Relaxed structures: Fm-3m NaCl(110) on Cm AlGa3N4(010) [wurtzite (11-20)]

5 cells of NaCl(110) on 2 of AlGa3N4(010), with [001] along [001]; the film is strained by +4.7% and −1.4% in the plane and −1.9% along its normal. The learned potential PET-MAD placed the film on the substrate, for up to three pairs of terminations. DFT then relaxed up to 6 Å on each side of the interface, with the rest of the substrate held and the rest of the film rigid, and the same atoms of each slab alone.

The interface (24 Al, 50 Cl, 72 Ga, 96 N and 50 Na atoms), relaxed in r2SCAN+rVV10:
292
Lattice="5.4754 0 0 0.0019 20.5485 0 0 0 50.4" pbc="T T F"
N 0.877 0.645 6.538
N 0.878 10.92 6.538
N 2.756 3.216 6.647
N 0.904 5.853 6.581
N 2.712 8.364 6.594
N 2.757 13.491 6.647
N 0.905 16.127 6.581
N 2.713 18.639 6.594
Ga 1.083 2.449 6.803
Ga 2.538 5.029 6.788
Al 1.093 7.612 6.822
Ga 2.558 10.172 6.791
Ga 1.083 12.723 6.803
Ga 2.539 15.303 6.788
Al 1.094 17.886 6.822
Ga 2.558 20.446 6.791
Ga 5.45 0.002 8.107
N 3.646 0.691 8.147
Al 3.665 2.589 8.139
Ga 5.462 5.155 8.107
N 3.65 5.781 8.149
Ga 3.67 7.72 8.118
Ga 5.451 10.276 8.107
N 3.647 10.965 8.147
Al 3.666 12.863 8.139
Ga 5.463 15.429 8.107
N 3.65 16.055 8.149
Ga 3.671 17.995 8.118
N 5.436 3.203 8.157
N 0.036 8.324 8.172
N 5.436 13.478 8.157
N 0.037 18.598 8.172
N 0.9 0.633 9.727
N 2.783 3.173 9.746
N 0.909 5.814 9.733
N 2.714 8.336 9.74
N 0.901 10.908 9.727
N 2.785 13.447 9.746
N 0.91 16.088 9.733
N 2.715 18.61 9.74
Ga 2.737 0.014 9.764
Ga 0.919 2.582 9.765
Ga 2.731 5.136 9.758
Al 0.922 7.716 9.764
Ga 2.739 10.288 9.764
Ga 0.92 12.856 9.765
Ga 2.732 15.41 9.758
Al 0.923 17.991 9.764
Ga 0 -0.001 11.321
N 3.658 0.689 11.321
Al 3.653 2.587 11.321
N 5.441 3.205 11.321
Ga 0.01 5.158 11.321
N 3.652 5.774 11.321
Ga 3.652 7.718 11.321
N 0.042 8.312 11.321
Ga 0.001 10.273 11.321
N 3.659 10.964 11.321
Al 3.654 12.861 11.321
N 5.442 13.48 11.321
Ga 0.011 15.432 11.321
N 3.653 16.049 11.321
Ga 3.653 17.992 11.321
N 0.042 18.586 11.321
Ga 2.747 0.021 12.902
N 0.914 0.637 12.902
Ga 0.914 2.581 12.902
N 2.779 3.175 12.902
Ga 2.738 5.136 12.902
N 0.921 5.827 12.902
Al 0.916 7.724 12.902
N 2.704 8.342 12.902
Ga 2.748 10.295 12.902
N 0.915 10.912 12.902
Ga 0.915 12.855 12.902
N 2.78 13.449 12.902
Ga 2.739 15.41 12.902
N 0.922 16.101 12.902
Al 0.917 17.998 12.902
N 2.704 18.617 12.902
Ga 0 -0.001 14.483
N 3.658 0.689 14.483
Al 3.653 2.587 14.483
N 5.441 3.205 14.483
Ga 0.01 5.158 14.483
N 3.652 5.774 14.483
Ga 3.652 7.718 14.483
N 0.042 8.312 14.483
Ga 0.001 10.273 14.483
N 3.659 10.964 14.483
Al 3.654 12.861 14.483
N 5.442 13.48 14.483
Ga 0.011 15.432 14.483
N 3.653 16.049 14.483
Ga 3.653 17.992 14.483
N 0.042 18.586 14.483
Ga 2.747 0.021 16.063
N 0.914 0.637 16.063
Ga 0.914 2.581 16.063
N 2.779 3.175 16.063
Ga 2.738 5.136 16.063
N 0.921 5.827 16.063
Al 0.916 7.724 16.063
N 2.704 8.342 16.063
Ga 2.748 10.295 16.063
N 0.915 10.912 16.063
Ga 0.915 12.855 16.063
N 2.78 13.449 16.063
Ga 2.739 15.41 16.063
N 0.922 16.101 16.063
Al 0.917 17.998 16.063
N 2.704 18.617 16.063
Ga 0 -0.001 17.644
N 3.658 0.689 17.644
Al 3.653 2.587 17.644
N 5.441 3.205 17.644
Ga 0.01 5.158 17.644
N 3.652 5.774 17.644
Ga 3.652 7.718 17.644
N 0.042 8.312 17.644
Ga 0.001 10.273 17.644
N 3.659 10.964 17.644
Al 3.654 12.861 17.644
N 5.442 13.48 17.644
Ga 0.011 15.432 17.644
N 3.653 16.049 17.644
Ga 3.653 17.992 17.644
N 0.042 18.586 17.644
Ga 2.748 0.021 19.22
N 0.92 0.645 19.208
Ga 0.914 2.589 19.227
N 2.776 3.178 19.227
Ga 2.739 5.136 19.232
N 0.919 5.82 19.231
Al 0.917 7.722 19.221
N 2.705 8.341 19.22
Ga 2.749 10.295 19.223
N 0.917 10.911 19.22
Ga 0.917 12.852 19.222
N 2.776 13.454 19.219
Ga 2.741 15.411 19.227
N 0.927 16.103 19.213
Al 0.921 18.001 19.223
N 2.709 18.618 19.227
Ga 5.47 0.004 20.76
N 3.654 0.681 20.788
Al 3.653 2.583 20.807
N 5.445 3.202 20.804
Ga 5.475 5.151 20.804
N 3.638 5.768 20.821
Ga 3.655 7.716 20.79
N 0.042 8.308 20.788
Ga 5.474 10.274 20.797
N 3.656 10.96 20.789
Al 3.66 12.862 20.792
N 5.452 13.483 20.794
Ga 0.002 15.429 20.762
N 3.646 16.051 20.807
Ga 3.659 17.993 20.806
N 0.045 18.594 20.796
Ga 2.739 0.016 22.403
N 0.931 0.646 22.353
Ga 0.914 2.583 22.419
N 2.768 3.168 22.407
Ga 2.723 5.12 22.436
N 0.913 5.811 22.423
Al 0.915 7.72 22.397
N 2.69 8.348 22.382
Ga 2.744 10.307 22.408
N 0.926 10.931 22.38
Ga 0.936 12.867 22.409
N 2.776 13.485 22.375
Ga 2.721 15.436 22.43
N 0.923 16.126 22.358
Al 0.925 18.015 22.404
N 2.704 18.62 22.404
Ga 5.277 15.363 23.679
Ga 5.292 20.438 23.679
Ga 5.338 5.024 23.834
Ga 3.775 7.607 23.774
Ga 5.359 10.212 23.82
Al 3.771 12.824 23.819
N 3.662 0.676 23.92
Al 3.748 2.476 23.869
N 0.004 8.343 23.871
N 3.672 11.019 23.89
N 5.453 13.549 23.915
Ga 3.735 17.938 23.892
N 0.03 18.619 23.926
N 5.441 3.176 23.96
N 3.626 5.762 23.994
N 3.615 16.091 23.999
Na 3.202 10.728 26.081
Cl 0.557 10.765 26.069
Cl 3.1 13.47 26.095
Na 0.402 2.645 26.215
Cl 3.077 2.753 26.174
Na 0.425 8.012 26.153
Cl 3.102 8.115 26.241
Na 0.426 13.476 26.192
Cl 3.085 18.658 26.244
Na 3.109 5.409 26.257
Na 0.4 18.579 26.274
Cl 0.413 5.358 26.595
Cl 0.374 0.448 28.069
Na 3.114 0.436 28.05
Cl 0.37 16.753 28.306
Na 3.11 16.837 28.311
Cl 0.342 8.542 28.777
Cl 0.339 12.825 28.755
Na 3.078 12.853 28.755
Na 3.08 8.469 28.858
Na 0.366 18.873 30.237
Cl 3.104 18.9 30.235
Cl 3.101 2.317 30.281
Na 0.363 2.262 30.369
Na 0.352 10.668 30.43
Cl 3.089 10.686 30.388
Na 0.354 14.891 30.417
Cl 3.092 14.902 30.4
Cl 3.091 6.418 30.456
Na 0.354 6.494 30.468
Cl 0.358 0.366 32.336
Na 3.096 0.366 32.336
Cl 0.358 4.476 32.336
Na 3.096 4.476 32.336
Cl 0.359 8.585 32.336
Na 3.096 8.585 32.336
Cl 0.359 12.695 32.336
Na 3.097 12.695 32.336
Cl 0.359 16.805 32.336
Na 3.097 16.805 32.336
Na 0.358 2.421 34.262
Cl 3.096 2.421 34.262
Na 0.358 6.531 34.262
Cl 3.096 6.531 34.262
Na 0.359 10.64 34.262
Cl 3.096 10.64 34.262
Na 0.359 14.75 34.262
Cl 3.097 14.75 34.262
Na 0.36 18.86 34.262
Cl 3.097 18.86 34.262
Cl 0.358 0.366 36.188
Na 3.096 0.366 36.188
Cl 0.358 4.476 36.188
Na 3.096 4.476 36.188
Cl 0.359 8.585 36.188
Na 3.096 8.585 36.188
Cl 0.359 12.695 36.188
Na 3.097 12.695 36.188
Cl 0.359 16.805 36.188
Na 3.097 16.805 36.188
Na 0.358 2.421 38.114
Cl 3.096 2.421 38.114
Na 0.358 6.531 38.114
Cl 3.096 6.531 38.114
Na 0.359 10.64 38.114
Cl 3.096 10.64 38.114
Na 0.359 14.75 38.114
Cl 3.097 14.75 38.114
Na 0.36 18.86 38.114
Cl 3.097 18.86 38.114
Na 3.095 0.366 40.002
Na 3.096 4.476 40.002
Na 3.096 8.586 40.002
Na 3.097 12.695 40.002
Na 3.097 16.805 40.002
Cl 0.358 0.366 40.054
Cl 0.358 4.475 40.054
Cl 0.359 8.585 40.054
Cl 0.359 12.695 40.054
Cl 0.359 16.804 40.054
Cl 3.096 2.421 41.945
Cl 3.096 6.531 41.945
Cl 3.096 10.641 41.945
Cl 3.097 14.751 41.945
Cl 3.097 18.86 41.945
Na 0.358 2.422 42.057
Na 0.359 6.532 42.057
Na 0.359 10.642 42.057
Na 0.36 14.752 42.057
Na 0.36 18.861 42.057
Na 3.093 0.365 43.697
Na 3.094 4.474 43.697
Na 3.094 8.584 43.697
Na 3.094 12.694 43.697
Na 3.095 16.804 43.697
Cl 0.358 0.366 43.91
Cl 0.359 4.476 43.91
Cl 0.359 8.585 43.91
Cl 0.36 12.695 43.91
Cl 0.36 16.805 43.91

The strained slab of Fm-3m NaCl(110) alone (50 Cl and 50 Na atoms), relaxed in r2SCAN+rVV10:
100
Lattice="5.4754 0 0 0.0019 20.5485 0 0 0 33.6" pbc="T T F"
Cl 0.35 8.561 7.163
Na 3.087 8.559 7.34
Cl 3.088 2.414 9.046
Cl 3.089 6.565 9.115
Na 0.354 10.515 9.133
Cl 3.09 10.624 9.071
Cl 3.091 18.749 9.067
Na 0.351 6.684 9.153
Na 0.348 2.422 9.253
Na 0.351 18.751 9.256
Na 3.09 0.345 10.877
Na 3.09 4.455 10.923
Cl 0.351 0.335 10.983
Cl 0.351 4.514 10.966
Na 3.092 8.582 11.028
Na 3.093 12.532 11.046
Cl 0.354 12.599 10.968
Cl 0.353 8.587 11.098
Cl 0.354 16.791 11.055
Na 3.093 16.908 11.079
Na 0.356 14.688 12.849
Cl 3.092 14.709 12.849
Na 0.354 2.417 12.942
Cl 3.091 2.402 12.91
Cl 3.092 6.498 12.941
Na 0.355 6.508 12.963
Na 0.355 10.644 12.959
Cl 3.092 10.601 12.98
Na 0.355 18.835 12.96
Cl 3.093 18.886 12.963
Cl 0.355 0.348 14.863
Na 3.093 0.348 14.863
Cl 0.356 4.458 14.863
Na 3.093 4.458 14.863
Cl 0.356 8.568 14.863
Na 3.094 8.568 14.863
Cl 0.356 12.678 14.863
Na 3.094 12.678 14.863
Cl 0.357 16.787 14.863
Na 3.094 16.787 14.863
Na 0.355 2.403 16.789
Cl 3.093 2.403 16.789
Na 0.356 6.513 16.789
Cl 3.094 6.513 16.789
Na 0.356 10.623 16.789
Cl 3.094 10.623 16.789
Na 0.356 14.732 16.789
Cl 3.094 14.732 16.789
Na 0.357 18.842 16.789
Cl 3.095 18.842 16.789
Cl 0.355 0.348 18.715
Na 3.093 0.348 18.715
Cl 0.356 4.458 18.715
Na 3.093 4.458 18.715
Cl 0.356 8.568 18.715
Na 3.094 8.568 18.715
Cl 0.356 12.678 18.715
Na 3.094 12.678 18.715
Cl 0.357 16.787 18.715
Na 3.094 16.787 18.715
Na 0.355 2.403 20.641
Cl 3.093 2.403 20.641
Na 0.356 6.513 20.641
Cl 3.094 6.513 20.641
Na 0.356 10.623 20.641
Cl 3.094 10.623 20.641
Na 0.356 14.732 20.641
Cl 3.094 14.732 20.641
Na 0.357 18.842 20.641
Cl 3.095 18.842 20.641
Na 3.093 0.349 22.529
Na 3.093 4.459 22.529
Na 3.094 8.568 22.529
Na 3.094 12.678 22.529
Na 3.094 16.788 22.529
Cl 0.355 0.348 22.581
Cl 0.356 4.458 22.581
Cl 0.356 8.568 22.581
Cl 0.356 12.677 22.581
Cl 0.357 16.787 22.581
Cl 3.093 2.404 24.473
Cl 3.093 6.514 24.473
Cl 3.094 10.623 24.473
Cl 3.094 14.733 24.473
Cl 3.095 18.843 24.473
Na 0.356 2.405 24.584
Na 0.356 6.515 24.584
Na 0.357 10.624 24.584
Na 0.357 14.734 24.584
Na 0.358 18.844 24.584
Na 3.091 0.347 26.225
Na 3.091 4.457 26.225
Na 3.091 8.567 26.225
Na 3.092 12.676 26.225
Na 3.092 16.786 26.225
Cl 0.356 0.348 26.437
Cl 0.356 4.458 26.437
Cl 0.357 8.568 26.437
Cl 0.357 12.677 26.437
Cl 0.357 16.787 26.437
